Relaxed point defects in Sr4Li4AsSb3 (Pmn21)

Each is one defect in a periodic cell, named by the atoms that it adds and removes. Nearby atoms may have rearranged, and its site needn't be the most stable one. Unless it was free, the lattice is the bulk crystal's, which may come from another functional.

Sr in place of one As atom (As3Li16Sb12Sr17, charge +3), loosely relaxed in r2SCAN+rVV10:
48
Lattice="0 -8.3392 -7.9272 0 8.3392 -7.9272 9.4812 0 -7.9272" pbc="T T T"
Sr 9.478 -3.761 -19.852
Sr 6.649 -0.519 -19.659
Sb 7.179 2.756 -18.201
Li 9.47 1.409 -17.785
As 4.666 -1.377 -17.602
Li 7.018 -2.684 -17.119
Sr 2.52 0.303 -16.03
Sr 7.079 0.306 -15.854
Sr 4.774 3.824 -15.883
Li 9.475 6.657 -14.978
Li 4.745 -1.474 -14.701
Sb 2.334 -2.764 -14.115
Sb 7.119 -2.836 -14.143
Sb 7.137 5.554 -14.119
As 9.473 1.291 -13.759
Sb 4.736 1.277 -13.686
Li 6.947 -5.481 -13.24
Li 7.198 2.691 -13.176
Li 2.574 2.882 -13.225
Sr 0.049 0.829 -12.808
Sr 4.741 -3.78 -11.859
Sr 7.156 -0.315 -11.944
Sr 4.745 4.58 -11.848
Sr 2.832 -0.544 -11.717
Li 9.479 1.523 -10.746
Li 4.67 -6.845 -10.633
Li 4.804 1.486 -10.63
Sb 2.297 2.749 -10.286
Sb 2.368 -5.434 -10.174
Sb 7.106 2.906 -10.172
Sb 0.002 -1.239 -9.869
As 4.83 -1.38 -9.658
Li 2.465 -2.686 -9.182
Li 7.096 -2.695 -9.229
Li 2.373 5.643 -9.249
Sr 6.974 0.337 -8.088
Sr 0.007 -4.448 -7.991
Sr 4.699 3.859 -7.957
Sr 2.41 0.317 -7.913
Sr -0.001 3.728 -7.844
Li 4.753 -1.49 -6.817
Li 0.006 -1.331 -6.612
Sb 2.371 -2.818 -6.209
Sb 4.738 1.355 -5.756
Li 2.257 2.707 -5.245
Sr 2.333 -0.297 -4.035
Sr 0 -3.654 -3.933
Sb 0.003 -1.22 -1.796

Sr in place of one As atom (As3Li16Sb12Sr17, charge +5), loosely relaxed in r2SCAN+rVV10:
48
Lattice="0 -8.3392 -7.9272 0 8.3392 -7.9272 9.4812 0 -7.9272" pbc="T T T"
Sr 6.641 -0.615 -19.728
Sb 7.231 2.748 -18.217
Sb 9.477 -1.275 -17.81
As 4.659 -1.4 -17.643
Li 6.979 -2.723 -17.17
Li 9.476 1.291 -16.933
Sr 2.589 0.285 -16.062
Sr 9.476 -4.34 -16.049
Sr 6.929 0.235 -15.902
Sr 4.773 3.807 -15.918
Li 4.737 -1.559 -14.729
Sb 7.147 -2.882 -14.162
Sb 2.363 -2.804 -14.165
Sb 7.124 5.546 -14.165
Sb 4.702 1.294 -13.706
Li 7.246 2.69 -13.313
Li 6.842 -5.418 -13.161
Li 2.642 2.915 -13.181
Sr 0.005 -3.784 -11.989
Sr 7.147 -0.277 -12.003
Sr 0.003 1.205 -12.028
Sr 4.716 -3.776 -11.868
Sr 4.766 4.556 -11.874
Sr 2.84 -0.622 -11.807
Li 4.699 -6.872 -10.694
Li 4.77 1.456 -10.68
Sb 2.251 2.75 -10.289
Sb 2.368 -5.467 -10.212
Sb 7.115 2.864 -10.221
As 4.825 -1.386 -9.706
Li 7.065 -2.675 -9.255
Li 2.408 5.658 -9.256
Li 2.491 -2.716 -9.234
Sr 6.91 0.295 -8.127
Sr 2.545 0.241 -7.972
Sr 4.712 3.804 -7.988
Sr 0.004 3.91 -7.907
Li 0.013 6.755 -6.887
Li 4.76 -1.55 -6.81
Li 0.004 -1.295 -6.734
Sb 2.339 -2.875 -6.237
As 0 1.296 -6.108
Sb 4.783 1.296 -5.78
Li 2.263 2.697 -5.378
Sr 2.331 -0.276 -4.084
Sr 0.003 -3.49 -3.919
Li 0 1.52 -2.7
Sb 0.001 -1.144 -1.709

Sr in place of one As atom (As3Li16Sb12Sr17, charge -1, atomic moments summing to 0.5 μB), relaxed in r2SCAN+rVV10:
48
Lattice="0 -8.3392 -7.9272 0 8.3392 -7.9272 9.4812 0 -7.9272" pbc="T T T"
Sr 6.77 -0.514 -19.779
Sb 7.175 2.772 -18.171
As 4.683 -1.324 -17.652
Li 9.48 1.394 -17.569
Li 7.057 -2.71 -17.125
Sr 7.035 0.294 -15.878
Sr 2.372 0.353 -15.9
Sr 4.763 3.808 -15.91
Li 4.704 -1.468 -14.754
Sb 2.393 -2.884 -14.153
Sb 7.067 -2.789 -14.159
Sb 7.095 5.434 -14.159
Sb 4.814 1.336 -13.701
Li 2.559 2.842 -13.353
Li 6.96 -5.522 -13.339
Li 7.257 2.671 -13.253
Sr 0.011 1.156 -12.578
Sr 7.138 -0.314 -11.965
Sr 4.74 -3.785 -11.884
Sr 0.005 -3.697 -11.906
Sr 9.469 -3.698 -11.921
Sr 2.73 -0.5 -11.856
Sr 4.747 4.547 -11.872
Li 4.677 -6.932 -10.587
Li 4.8 1.413 -10.578
Li 9.475 1.505 -10.625
Sb 2.362 -5.44 -10.194
Sb 2.317 2.778 -10.232
Sb 7.117 2.891 -10.174
Sb 0.003 -1.257 -9.793
As 4.806 -1.343 -9.732
Li 7.058 -2.658 -9.29
Li 2.427 5.695 -9.267
Li 2.398 -2.712 -9.203
Sr 2.443 0.299 -7.963
Sr 7.133 0.345 -7.951
Sr 4.713 3.795 -7.976
Sr -0.001 3.852 -7.89
Sr 0.002 -4.675 -7.776
Li 4.769 -1.468 -6.831
Li 0.006 -1.359 -6.741
Li 0.003 6.818 -6.727
Sb 2.401 -2.77 -6.234
As 0 1.294 -5.918
Sb 4.665 1.325 -5.766
Li 2.228 2.674 -5.33
Sr 2.328 -0.292 -4.035
Sb 0.012 -1.287 -1.819

Sr in place of one As atom (As3Li16Sb12Sr17, charge +2, atomic moments summing to 0.3 μB), relaxed in r2SCAN+rVV10:
48
Lattice="0 -8.3392 -7.9272 0 8.3392 -7.9272 9.4812 0 -7.9272" pbc="T T T"
Sr 6.675 -0.539 -19.726
Sb 7.202 2.746 -18.196
As 4.67 -1.364 -17.623
Li 9.48 1.369 -17.426
Li 7.041 -2.719 -17.125
Sr 2.45 0.32 -15.931
Sr 7.022 0.271 -15.872
Sr 4.78 3.807 -15.904
Sr 9.478 3.853 -15.793
Li 9.475 6.827 -14.768
Li 4.728 -1.495 -14.717
Sb 7.105 -2.834 -14.151
Sb 2.365 -2.841 -14.125
Sb 7.116 5.486 -14.131
As 9.477 1.285 -13.863
Sb 4.795 1.301 -13.685
Li 6.918 -5.516 -13.316
Li 2.576 2.837 -13.325
Li 7.239 2.666 -13.229
Sr 0.009 1.14 -12.456
Sr 7.139 -0.318 -11.952
Sr 0.001 -3.775 -11.901
Sr 4.742 -3.811 -11.855
Sr 4.741 4.53 -11.855
Sr 2.804 -0.544 -11.786
Li 9.479 1.496 -10.717
Li 4.679 -6.908 -10.591
Li 4.803 1.426 -10.588
Sb 2.285 2.746 -10.265
Sb 2.359 -5.47 -10.164
Sb 7.124 2.87 -10.163
Sb 0.005 -1.274 -9.857
As 4.823 -1.363 -9.696
Li 2.434 -2.718 -9.197
Li 7.071 -2.673 -9.247
Li 2.4 5.669 -9.25
Sr 7.039 0.335 -8.003
Sr 4.695 3.817 -7.975
Sr 0.006 -4.595 -7.89
Sr 2.467 0.276 -7.945
Li 4.763 -1.505 -6.819
Li 0.01 -1.352 -6.712
Sb 2.381 -2.815 -6.224
Sb 4.685 1.322 -5.761
Li 2.237 2.67 -5.301
Sr 0.007 -3.654 -3.955
Sr 2.347 -0.305 -4.025
Sb 0.004 -1.247 -1.783

Sr in place of one As atom (As3Li16Sb12Sr17, charge +4, atomic moments summing to 0.2 μB), loosely relaxed in r2SCAN+rVV10:
48
Lattice="0 -8.3392 -7.9272 0 8.3392 -7.9272 9.4812 0 -7.9272" pbc="T T T"
Sr 6.653 -0.597 -19.739
Sb 7.22 2.752 -18.201
Sb 9.479 -1.287 -17.789
As 4.656 -1.38 -17.646
Li 7.006 -2.722 -17.167
Li 9.48 1.303 -16.947
Sr 2.511 0.295 -16.026
Sr 6.937 0.238 -15.908
Sr 4.774 3.811 -15.918
Li 4.723 -1.527 -14.723
Sb 7.128 -2.857 -14.172
Sb 2.364 -2.813 -14.158
Sb 7.118 5.528 -14.16
As 9.48 1.304 -14.042
Sb 4.714 1.291 -13.708
Li 7.235 2.686 -13.322
Li 2.569 2.877 -13.256
Li 6.922 -5.458 -13.247
Sr 0.001 -3.792 -11.959
Sr 7.166 -0.279 -11.989
Sr 0.001 1.181 -12.039
Sr 4.739 -3.811 -11.877
Sr 4.743 4.529 -11.88
Sr 2.819 -0.608 -11.813
Li 4.692 -6.891 -10.656
Li 4.781 1.435 -10.651
Sb 2.262 2.752 -10.273
Sb 2.366 -5.463 -10.209
Sb 7.114 2.866 -10.213
As 4.831 -1.37 -9.709
Li 7.061 -2.668 -9.267
Li 2.408 5.667 -9.273
Li 2.474 -2.718 -9.232
Sr 6.983 0.313 -8.091
Sr 0.004 -4.432 -8.048
Sr 2.551 0.247 -7.969
Sr 4.708 3.828 -7.995
Sr 0.001 3.938 -7.921
Li 4.773 -1.537 -6.826
Li 0.007 -1.303 -6.752
Li 0.005 6.834 -6.831
Sb 2.362 -2.844 -6.244
Sb 4.77 1.329 -5.777
Li 2.248 2.696 -5.389
Sr 2.322 -0.274 -4.073
Sr 0.007 -3.502 -3.947
Li 0.002 1.511 -2.69
Sb -0.001 -1.184 -1.749

Sr in place of one As atom (As3Li16Sb12Sr17, charge -2, atomic moments summing to 0.2 μB), loosely relaxed in r2SCAN+rVV10:
48
Lattice="0 -8.3392 -7.9272 0 8.3392 -7.9272 9.4812 0 -7.9272" pbc="T T T"
Sr 9.479 -3.691 -19.844
Sr 6.814 -0.49 -19.817
Sb 7.178 2.789 -18.166
As 4.701 -1.314 -17.672
Li 7.048 -2.708 -17.157
Sr 7.02 0.288 -15.892
Sr 4.758 3.797 -15.91
Sr 2.339 0.373 -15.839
Sr 9.471 3.867 -15.825
Sr 9.463 -4.63 -15.727
Li 4.697 -1.48 -14.773
Li 9.479 6.811 -14.546
Sb 2.408 -2.912 -14.166
Sb 7.055 -2.785 -14.16
Sb 7.086 5.402 -14.161
Sb 4.818 1.339 -13.711
Li 6.924 -5.495 -13.338
Li 7.261 2.664 -13.277
Li 2.574 2.833 -13.318
Sr 0.009 1.244 -12.528
Sr 7.141 -0.313 -11.979
Sr 4.715 -3.778 -11.886
Sr 9.468 -3.69 -11.912
Sr 2.702 -0.508 -11.865
Sr 4.777 4.555 -11.859
Li 4.68 -6.952 -10.576
Li 4.801 1.395 -10.579
Li 9.475 1.503 -10.569
Sb 2.313 2.77 -10.26
Sb 2.349 -5.449 -10.193
Sb 7.125 2.887 -10.174
Sb 0.002 -1.262 -9.8
As 4.799 -1.347 -9.739
Li 0.004 1.393 -9.605
Li 7.043 -2.658 -9.295
Li 2.459 5.706 -9.273
Li 2.398 -2.72 -9.206
Sr 2.454 0.288 -7.981
Sr 4.718 3.768 -7.979
Sr 7.161 0.327 -7.938
Li 4.777 -1.476 -6.847
Li 0.003 -1.355 -6.763
Sb 2.399 -2.774 -6.234
As 0.006 1.291 -5.947
Sb 4.674 1.315 -5.776
Li 2.233 2.672 -5.344
Sr 2.336 -0.294 -4.031
Sb 0.017 -1.299 -1.815

Sr in place of one Sb atom (As4Li16Sb11Sr17, charge +1, atomic moments summing to 0.5 μB), relaxed in r2SCAN+rVV10:
48
Lattice="0 -8.3392 -7.9272 0 8.3392 -7.9272 9.4812 0 -7.9272" pbc="T T T"
As 9.48 1.22 -21.819
Li 9.48 -1.212 -21.16
Sr 6.885 -0.325 -19.827
Li 9.469 1.434 -18.919
Sb 7.096 2.812 -18.135
As 4.784 -1.315 -17.673
Li 7.08 -2.69 -17.213
Sr 9.477 7.026 -16.209
Sr 7.143 0.286 -15.935
Sr 2.68 0.465 -15.914
Sr 4.736 3.835 -15.873
Sr 9.478 3.508 -15.835
Li 4.794 -1.479 -14.719
Sb 2.279 -2.781 -14.209
Sb 7.198 5.552 -14.213
Sb 7.14 -2.865 -14.144
Sb 4.819 1.343 -13.69
Li 7.248 -5.665 -13.208
Li 7.219 2.64 -13.216
Li 2.249 2.678 -13.212
Sr 0.005 -3.952 -11.912
Sr 4.736 -3.765 -11.931
Sr 2.585 -0.315 -11.897
Sr 7.145 -0.341 -11.893
Sr 4.757 4.565 -11.929
Li 4.702 -6.897 -10.645
Li 4.77 1.432 -10.619
Sb 2.392 -5.438 -10.196
Sb 2.382 2.822 -10.211
Sb 7.093 2.888 -10.192
Sb 0.001 -1.291 -9.96
As 4.696 -1.283 -9.748
Li 6.831 -2.753 -9.369
Li 2.629 5.582 -9.388
Li 2.41 -2.676 -9.291
Sr 2.335 0.302 -8.008
Sr 6.807 0.471 -7.973
Sr 4.739 3.844 -7.953
Sr 0.001 -4.645 -7.912
Li 4.693 -1.477 -6.799
Li 0.003 -1.398 -6.584
Sb 2.346 -2.859 -6.212
As -0.001 1.244 -5.762
Sb 4.66 1.35 -5.762
Li 2.277 2.655 -5.293
Sr 2.325 -0.341 -3.976
Sr -0.001 -3.668 -3.853
Li 0.006 1.472 -2.754

Sr in place of one Sb atom (As4Li16Sb11Sr17, charge +3), loosely relaxed in r2SCAN+rVV10:
48
Lattice="0 -8.3392 -7.9272 0 8.3392 -7.9272 9.4812 0 -7.9272" pbc="T T T"
Li 9.477 -1.167 -20.997
Sr 6.852 -0.323 -19.811
Li 9.472 1.426 -18.908
Sb 7.115 2.848 -18.13
As 4.725 -1.33 -17.675
Li 7.091 -2.712 -17.214
Sr 7.146 0.275 -15.953
Sr 2.74 0.513 -15.874
Sr 4.741 3.838 -15.873
Sr 9.477 3.409 -15.806
Li 4.786 -1.492 -14.722
Sb 7.131 -2.864 -14.161
Sb 2.263 -2.78 -14.228
Sb 7.212 5.553 -14.224
As 0.005 1.224 -13.92
Sb 4.831 1.366 -13.688
Li 7.218 -5.671 -13.218
Li 7.227 2.646 -13.206
Li 2.267 2.677 -13.219
Sr 7.102 -0.347 -11.951
Sr 0.007 -3.942 -11.905
Sr 4.728 -3.774 -11.938
Sr 9.474 -3.744 -11.905
Sr 2.614 -0.309 -11.908
Sr 4.748 4.543 -11.932
Li 4.698 -6.865 -10.661
Li 4.765 1.445 -10.624
Sb 2.364 -5.486 -10.2
Sb 7.122 2.836 -10.198
Sb 2.356 2.866 -10.21
Sb 0.003 -1.277 -9.978
As 4.759 -1.24 -9.751
Li 6.834 -2.767 -9.339
Li 2.418 -2.683 -9.296
Li 2.63 5.567 -9.341
Sr 0.004 7.078 -8.084
Sr 2.321 0.295 -8.008
Sr 6.743 0.526 -7.951
Sr 4.736 3.852 -7.953
Sr 0.01 -4.606 -7.937
Li 4.696 -1.481 -6.802
Li 0 -1.396 -6.575
Sb 2.354 -2.858 -6.235
Sb 4.65 1.363 -5.752
As 0.002 1.204 -5.728
Li 2.27 2.649 -5.278
Sr 2.384 -0.365 -4.031
Li 0.007 1.473 -2.92

Sr in place of one Sb atom (As4Li16Sb11Sr17, charge -1, atomic moments summing to 0.5 μB), relaxed in r2SCAN+rVV10:
48
Lattice="0 -8.3392 -7.9272 0 8.3392 -7.9272 9.4812 0 -7.9272" pbc="T T T"
As 9.478 1.225 -21.764
Sr 6.936 -0.327 -19.833
Li 9.478 1.46 -18.935
Sb 7.088 2.787 -18.135
As 4.826 -1.305 -17.663
Li 7.081 -2.689 -17.21
Sr 9.462 7.049 -16.409
Sr 7.181 0.284 -15.935
Sr 2.639 0.43 -15.912
Sr 4.748 3.831 -15.872
Sr 9.476 -4.672 -15.828
Li 4.807 -1.481 -14.737
Sb 7.132 -2.898 -14.153
Sb 2.292 -2.77 -14.207
Sb 7.184 5.565 -14.206
Sb 4.821 1.322 -13.684
As 9.475 1.301 -13.725
Li 0.003 -1.235 -13.39
Li 7.275 -5.652 -13.174
Li 7.214 2.641 -13.231
Li 2.231 2.685 -13.183
Sr 0.012 -3.945 -11.922
Sr 4.736 -3.757 -11.913
Sr 7.177 -0.361 -11.867
Sr 2.552 -0.331 -11.888
Sr 4.751 4.602 -11.917
Li 4.707 -6.938 -10.636
Li 4.782 1.416 -10.646
Li 9.476 1.49 -10.629
Sb 2.387 -5.446 -10.193
Sb 2.408 2.803 -10.21
Sb 7.087 2.897 -10.197
Sb 0 -1.311 -9.945
As 4.651 -1.323 -9.74
Li 6.823 -2.728 -9.384
Li 2.636 5.603 -9.384
Li 2.396 -2.691 -9.28
Sr 2.309 0.299 -8.021
Sr 6.833 0.447 -7.973
Sr 0.012 3.589 -7.951
Sr 4.732 3.827 -7.959
Li 4.681 -1.479 -6.816
Li 0 -1.398 -6.397
Sb 2.352 -2.882 -6.217
Sb 4.652 1.337 -5.763
Li 2.272 2.656 -5.332
Sr 2.286 -0.343 -3.954
Sr 0.002 -3.591 -3.751

Sr in place of one Sb atom (As4Li16Sb11Sr17, charge -3), relaxed in r2SCAN+rVV10:
48
Lattice="0 -8.3392 -7.9272 0 8.3392 -7.9272 9.4812 0 -7.9272" pbc="T T T"
As 9.467 1.207 -21.782
Sr 6.932 -0.309 -19.868
Sb 7.103 2.773 -18.139
As 4.85 -1.282 -17.669
Li 7.087 -2.689 -17.24
Sr 9.463 7.089 -16.247
Sr 7.194 0.281 -15.931
Sr 2.624 0.387 -15.938
Sr 4.708 3.792 -15.856
Sr 9.467 -4.669 -15.848
Li 4.807 -1.482 -14.699
Li 9.475 -1.365 -14.286
Sb 2.309 -2.779 -14.175
Sb 7.158 5.55 -14.181
Sb 7.133 -2.889 -14.142
Sb 4.818 1.317 -13.697
Li 0.019 -1.241 -13.297
Li 7.209 2.645 -13.257
Li 7.278 -5.639 -13.224
Li 2.205 2.681 -13.208
Sr 0.009 -3.97 -11.959
Sr 4.742 -3.785 -11.916
Sr 2.595 -0.346 -11.891
Sr 4.746 4.594 -11.93
Sr 7.181 -0.353 -11.837
Sr 9.475 -3.51 -11.654
Li 0.022 1.49 -11.009
Li 4.713 -6.947 -10.608
Li 4.786 1.43 -10.626
Li 9.479 1.491 -10.627
Sb 2.392 -5.443 -10.196
Sb 2.401 2.799 -10.23
Sb 7.074 2.912 -10.185
Sb 0.007 -1.319 -9.975
As 4.654 -1.374 -9.741
Li 2.672 5.61 -9.394
Li 6.8 -2.764 -9.327
Li 2.396 -2.707 -9.304
Sr 2.299 0.302 -8.041
Sr 6.847 0.413 -8.019
Sr 0.014 3.642 -7.983
Sr 4.744 3.812 -7.964
Li 4.666 -1.498 -6.835
Sb 2.334 -2.864 -6.205
As 0.005 1.35 -5.822
Sb 4.651 1.32 -5.8
Li 2.263 2.654 -5.371
Sr 2.263 -0.324 -3.937

Sr in place of one Sb atom (As4Li16Sb11Sr17, charge +2, atomic moments summing to 0.3 μB), relaxed in r2SCAN+rVV10:
48
Lattice="0 -8.3392 -7.9272 0 8.3392 -7.9272 9.4812 0 -7.9272" pbc="T T T"
Li 9.48 -1.209 -21.113
Sr 6.888 -0.319 -19.83
Li 9.472 1.451 -18.928
Sb 7.115 2.843 -18.132
As 4.802 -1.313 -17.676
Li 7.096 -2.694 -17.213
Sr 9.479 7.043 -16.154
Sr 7.14 0.281 -15.94
Sr 2.73 0.461 -15.897
Sr 4.74 3.839 -15.872
Sr 9.472 3.462 -15.801
Li 4.801 -1.492 -14.709
Sb 2.274 -2.784 -14.219
Sb 7.206 5.549 -14.217
Sb 7.141 -2.866 -14.135
As -0.001 1.203 -13.93
Sb 4.819 1.353 -13.685
Li 7.253 -5.661 -13.213
Li 7.226 2.633 -13.207
Li 2.239 2.684 -13.21
Sr 0.004 -3.944 -11.901
Sr 4.723 -3.781 -11.93
Sr 2.582 -0.311 -11.903
Sr 7.085 -0.346 -11.918
Sr 4.766 4.558 -11.931
Sr 9.477 -3.632 -11.785
Li 4.72 -6.885 -10.645
Li 4.749 1.446 -10.627
Sb 2.372 -5.484 -10.189
Sb 7.11 2.843 -10.189
Sb 2.357 2.864 -10.21
Sb 0.003 -1.282 -9.967
As 4.679 -1.279 -9.744
Li 6.811 -2.728 -9.371
Li 2.658 5.615 -9.371
Li 2.396 -2.682 -9.285
Sr 2.335 0.297 -8.012
Sr 6.756 0.468 -7.961
Sr 4.74 3.847 -7.952
Sr 0.001 -4.625 -7.906
Li 4.683 -1.489 -6.791
Li 0.003 -1.395 -6.591
Sb 2.339 -2.862 -6.207
Sb 4.658 1.357 -5.758
As 0 1.215 -5.74
Li 2.271 2.641 -5.284
Sr 2.398 -0.354 -3.998
Li 0.007 1.458 -2.895

Sr in place of one Sb atom (As4Li16Sb11Sr17, charge +4, atomic moments summing to 0.2 μB), loosely relaxed in r2SCAN+rVV10:
48
Lattice="0 -8.3392 -7.9272 0 8.3392 -7.9272 9.4812 0 -7.9272" pbc="T T T"
Li 9.479 -1.137 -20.929
Sr 6.851 -0.313 -19.813
Li 9.474 1.414 -18.869
Sb 7.127 2.875 -18.132
As 4.705 -1.309 -17.686
Li 7.084 -2.71 -17.214
Sr 7.146 0.283 -15.95
Sr 2.752 0.514 -15.877
Sr 4.727 3.832 -15.876
Sr 9.478 7.128 -15.925
Sr 9.478 3.385 -15.782
Li 4.793 -1.494 -14.735
Sb 7.128 -2.871 -14.164
Sb 2.273 -2.773 -14.233
Sb 7.209 5.564 -14.235
As 0.009 1.233 -13.917
Sb 4.842 1.375 -13.681
Li 7.192 -5.676 -13.228
Li 2.299 2.671 -13.234
Li 7.233 2.651 -13.198
Sr 7.061 -0.339 -11.988
Sr 0.005 -3.916 -11.916
Sr 4.729 -3.785 -11.927
Sr 2.619 -0.299 -11.901
Sr 4.748 4.544 -11.924
Li 9.48 1.54 -10.937
Li 4.703 -6.856 -10.66
Li 4.763 1.467 -10.639
Sb 2.355 -5.515 -10.205
Sb 7.125 2.819 -10.206
Sb 2.345 2.885 -10.206
Sb 0.002 -1.273 -9.977
As 4.777 -1.252 -9.763
Li 6.797 -2.79 -9.293
Li 2.404 -2.692 -9.294
Li 2.67 5.542 -9.283
Sr 2.328 0.292 -8.01
Sr 6.732 0.525 -7.954
Sr 4.75 3.838 -7.953
Sr 0.006 -4.623 -7.947
Li 4.695 -1.484 -6.811
Li 0 -1.412 -6.598
Sb 2.355 -2.862 -6.241
As 0.003 1.177 -5.706
Sb 4.642 1.37 -5.744
Li 2.263 2.647 -5.271
Sr 0.002 -3.836 -4.054
Sr 2.419 -0.356 -4.058

Sr in place of one Sb atom (As4Li16Sb11Sr17, charge -2, atomic moments summing to 0.2 μB), relaxed in r2SCAN+rVV10:
48
Lattice="0 -8.3392 -7.9272 0 8.3392 -7.9272 9.4812 0 -7.9272" pbc="T T T"
As 9.476 1.214 -21.743
Sr 6.928 -0.317 -19.846
Sb 7.084 2.785 -18.132
As 4.832 -1.3 -17.669
Li 7.083 -2.689 -17.214
Sr 9.468 7.047 -16.353
Sr 7.177 0.295 -15.926
Sr 2.603 0.405 -15.943
Sr 4.717 3.806 -15.873
Li 4.805 -1.475 -14.727
Li 9.479 -1.404 -14.342
Sb 7.135 -2.893 -14.16
Sb 2.299 -2.786 -14.18
Sb 7.172 5.559 -14.202
Sb 4.808 1.312 -13.704
As 9.475 1.319 -13.749
Li 0.002 -1.243 -13.363
Li 7.271 -5.647 -13.189
Li 7.2 2.628 -13.24
Li 2.237 2.682 -13.207
Sr 0.006 -3.952 -11.943
Sr 4.74 -3.758 -11.911
Sr 2.569 -0.329 -11.897
Sr 4.751 4.608 -11.919
Sr 7.215 -0.359 -11.844
Li 0 1.47 -10.992
Li 4.7 -6.938 -10.638
Li 4.794 1.419 -10.645
Sb 2.403 -5.419 -10.194
Sb 2.418 2.802 -10.214
Sb 7.074 2.916 -10.207
Sb 0.002 -1.305 -9.95
As 4.649 -1.328 -9.748
Li 2.648 5.597 -9.392
Li 2.397 -2.69 -9.29
Li 6.818 -2.729 -9.341
Sr 2.31 0.31 -8.023
Sr 6.861 0.437 -7.996
Sr 0.014 3.606 -7.951
Sr 4.751 3.812 -7.965
Sr -0.001 -4.71 -7.904
Li 4.676 -1.484 -6.819
Sb 2.349 -2.879 -6.219
Sb 4.657 1.33 -5.772
Li 2.278 2.659 -5.342
Sr 2.237 -0.32 -3.945
Sr 0.008 -3.59 -3.745
Li 0.003 1.521 -2.648

One interstitial Li atom (As8Li33Sb24Sr32, charge +1), relaxed in r2SCAN+rVV10:
97
Lattice="9.4812 8.3392 -7.9272 9.4812 -8.3392 -7.9272 -9.4812 8.3392 -7.9272" pbc="T T T"
Li 9.474 6.97 -22.438
Sr 9.479 4.524 -19.784
Sr 7.326 8.128 -19.797
Sr 4.741 4.291 -19.723
Li 4.74 9.672 -18.561
Sb 11.851 2.861 -18.061
Sb 7.127 2.811 -18.035
As 4.741 7.012 -17.905
Sb 9.508 7.024 -17.595
Li 2.476 5.667 -17.227
Li 7.002 5.668 -17.23
Li 11.951 5.667 -17.119
Li 2.444 14.004 -17.118
Sr 11.788 0.384 -15.861
Sr 16.653 0.382 -15.862
Sr 2.352 8.673 -15.88
Sr 7.123 8.669 -15.876
Sr 2.346 0.323 -15.835
Sr 7.133 0.322 -15.837
Sr 0.003 3.783 -15.789
Sr 4.74 3.802 -15.809
Sr 9.477 3.786 -15.792
Sr 14.222 3.8 -15.821
Sr -0.022 12.136 -15.78
Sr 4.739 12.153 -15.832
Li 4.738 6.891 -14.567
Li 9.486 -1.369 -14.512
Li -0.007 6.971 -14.512
Li 9.487 6.976 -14.512
Sb 2.375 5.5 -14.116
Sb 7.104 5.502 -14.116
Sb 11.851 5.482 -14.086
Sb 2.356 13.826 -14.085
As 0.025 1.319 -13.664
Sb 4.741 1.303 -13.651
As 9.456 1.32 -13.66
Sb 14.221 1.275 -13.673
As -0.002 9.64 -13.674
Sb 4.739 9.641 -13.682
Li -2.287 2.706 -13.172
Li 2.301 2.672 -13.167
Li 7.181 2.673 -13.169
Li 11.768 2.707 -13.17
Li -2.261 10.976 -13.166
Li 2.284 11.011 -13.177
Li 14.227 -1.319 -12.777
Sr 9.484 -3.817 -11.858
Sr 7.073 -0.35 -11.894
Sr 2.406 -0.348 -11.895
Sr 11.64 -0.216 -11.869
Sr 0.013 4.53 -11.869
Sr 9.47 4.536 -11.866
Sr -2.379 7.977 -11.889
Sr 2.376 8.011 -11.908
Sr 7.101 8.013 -11.906
Sr 4.74 -3.76 -11.827
Sr -4.74 4.586 -11.814
Sr 4.74 4.56 -11.839
Li 0.007 9.788 -10.759
Li 9.407 1.512 -10.695
Li 4.741 1.371 -10.554
Li 0.073 1.503 -10.648
Li 4.738 9.725 -10.572
Li -4.74 9.616 -10.47
Sb 7.108 -5.479 -10.135
Sb 11.836 -5.53 -10.109
Sb -2.36 2.855 -10.126
Sb 2.395 2.871 -10.103
Sb 7.086 2.875 -10.107
Sb 11.84 2.856 -10.128
As 4.74 7.065 -9.815
As 4.741 -1.291 -9.695
Sb 9.455 -1.316 -9.672
As -4.74 7.017 -9.679
Sb 0.012 7.023 -9.681
Sb 9.469 7.025 -9.68
Li 7.014 -2.672 -9.191
Li -2.445 5.663 -9.19
Li 2.486 5.691 -9.22
Li 6.996 5.692 -9.225
Sr 2.367 0.326 -7.917
Sr 7.12 0.33 -7.923
Sr 4.742 3.744 -7.867
Sr 0.022 3.797 -7.848
Li 4.735 6.836 -7.298
Li 4.744 -1.474 -6.789
Li -4.741 6.876 -6.789
Sb 7.112 -2.859 -6.158
Sb -2.358 5.486 -6.16
Sb 2.455 5.559 -6.116
Sb 7.026 5.562 -6.113
As 0.001 1.301 -5.746
Sb 4.742 1.273 -5.702
Li 2.264 2.637 -5.24
Li -2.285 2.672 -5.25
Sr 2.38 -0.36 -3.961
Li -0.009 1.447 -2.832
